Relaxed structures: P21/c As2Se3(010) on Pm-3m Sr3BiN(110)

3 cells of As2Se3(010) on 4 of Sr3BiN(110), with [201] along [1-12]; the film is strained by −0.5% and −1.5% in the plane and +0.7% along its normal. The learned potential PET-MAD placed the film on the substrate, for up to three pairs of terminations. DFT then relaxed up to 6 Å on each side of the interface, with the rest of the substrate held and the rest of the film rigid, and the same atoms of each slab alone.

The strained slab of P21/c As2Se3(010) alone (60 As and 90 Se atoms), relaxed in r2SCAN+rVV10:
150
Lattice="10.4183 7.3668 0 -10.4183 7.3668 0 0 0 38.4" pbc="T T F"
Se -1.631 2.699 7.574
Se -5.104 5.155 7.573
Se -8.577 7.61 7.573
Se 5.71 5.752 7.754
Se 2.237 8.208 7.754
Se -1.235 10.663 7.753
As 1.593 2.503 8.408
As -1.881 4.96 8.407
As -5.353 7.416 8.407
As 3.487 5.236 8.582
Se 8.875 6.734 8.619
As 0.013 7.691 8.581
Se 5.403 9.19 8.618
As -3.459 10.148 8.581
Se 1.929 11.645 8.618
Se 3.672 3.04 9.611
Se 0.199 5.495 9.611
Se -3.274 7.952 9.61
As -1.739 1.556 9.678
As -5.212 4.012 9.676
As -8.684 6.467 9.677
As 6.819 6.218 9.812
As 3.348 8.674 9.812
As -0.126 11.129 9.812
Se 0.494 2.04 10.474
Se -2.979 4.497 10.474
Se -6.451 6.952 10.473
Se 3.58 6.398 10.679
Se 0.107 8.852 10.678
Se -3.366 11.308 10.678
Se 5.97 9.106 12.552
Se 2.497 11.561 12.552
Se -0.976 14.017 12.552
Se 2.149 3.685 12.857
Se -1.324 6.141 12.857
Se -4.796 8.596 12.857
As 6.226 6.847 13.441
As 2.753 9.303 13.441
As -0.72 11.758 13.441
Se -1.04 2.68 13.664
As 4.368 4.136 13.675
Se -4.512 5.136 13.664
As 0.895 6.592 13.675
Se -7.985 7.591 13.664
As -2.578 9.048 13.675
Se 4.172 6.356 14.685
As 9.576 7.822 14.663
Se 0.699 8.812 14.685
As 6.103 10.277 14.663
Se -2.773 11.268 14.685
As 2.63 12.733 14.663
As 1.015 3.173 14.904
As -2.458 5.628 14.904
As -5.931 8.084 14.904
Se 7.359 7.367 15.486
Se 3.887 9.823 15.486
Se 0.414 12.278 15.486
Se 0.768 5.428 15.793
Se -2.705 7.884 15.793
Se -6.177 10.34 15.793
Se -1.528 2.645 17.575
Se -5.001 5.101 17.575
Se -8.473 7.556 17.575
Se 5.762 5.599 17.881
Se 2.289 8.054 17.881
Se -1.184 10.51 17.881
As 1.685 2.444 18.469
As -1.788 4.9 18.469
As -5.261 7.355 18.469
As 3.542 5.154 18.709
Se 8.95 6.609 18.683
As 0.069 7.61 18.709
Se 5.477 9.065 18.683
As -3.404 10.066 18.709
Se 2.004 11.52 18.683
As -1.661 1.468 19.685
Se 3.739 2.932 19.711
As -5.134 3.924 19.685
Se 0.266 5.387 19.711
As -8.607 6.38 19.685
Se -3.206 7.843 19.711
As 6.894 6.121 19.925
As 3.422 8.577 19.925
As -0.051 11.032 19.925
Se 0.555 1.916 20.513
Se -2.918 4.371 20.513
Se -6.391 6.827 20.513
Se 3.681 6.324 20.823
Se 0.208 8.78 20.823
Se -3.265 11.235 20.823
Se 5.97 9.106 22.603
Se 2.497 11.561 22.603
Se -0.976 14.017 22.603
Se 2.149 3.685 22.908
Se -1.324 6.141 22.908
Se -4.796 8.596 22.908
As 6.226 6.847 23.492
As 2.753 9.303 23.492
As -0.72 11.758 23.492
Se -1.04 2.68 23.715
As 4.368 4.136 23.726
Se -4.512 5.136 23.715
As 0.895 6.592 23.726
Se -7.985 7.591 23.715
As -2.578 9.048 23.726
Se 4.172 6.356 24.735
As 9.576 7.822 24.714
Se 0.699 8.812 24.735
As 6.103 10.277 24.714
Se -2.773 11.268 24.735
As 2.63 12.733 24.714
As 1.015 3.173 24.955
As -2.458 5.628 24.955
As -5.931 8.084 24.955
Se 7.359 7.367 25.537
Se 3.887 9.823 25.537
Se 0.414 12.278 25.537
Se 0.768 5.428 25.844
Se -2.705 7.884 25.844
Se -6.177 10.34 25.844
Se -1.605 2.737 27.721
Se -5.078 5.193 27.721
Se -8.551 7.648 27.721
Se 5.697 5.727 27.918
Se 2.224 8.183 27.918
Se -1.249 10.638 27.918
As 1.605 2.546 28.611
As -1.868 5.001 28.611
As -5.341 7.457 28.611
As 3.464 5.261 28.751
Se 8.895 6.727 28.818
As -0.008 7.716 28.751
Se 5.422 9.183 28.818
As -3.481 10.172 28.751
Se 1.949 11.638 28.818
As -1.723 1.573 29.82
Se 3.679 3.05 29.776
As -5.196 4.029 29.82
Se 0.206 5.506 29.776
As -8.669 6.484 29.82
Se -3.267 7.961 29.776
As 6.792 6.216 29.983
As 3.319 8.672 29.983
As -0.154 11.127 29.983
Se 0.502 2.049 30.671
Se -2.971 4.504 30.671
Se -6.444 6.96 30.671
Se 3.606 6.416 30.84
Se 0.134 8.872 30.84
Se -3.339 11.327 30.84
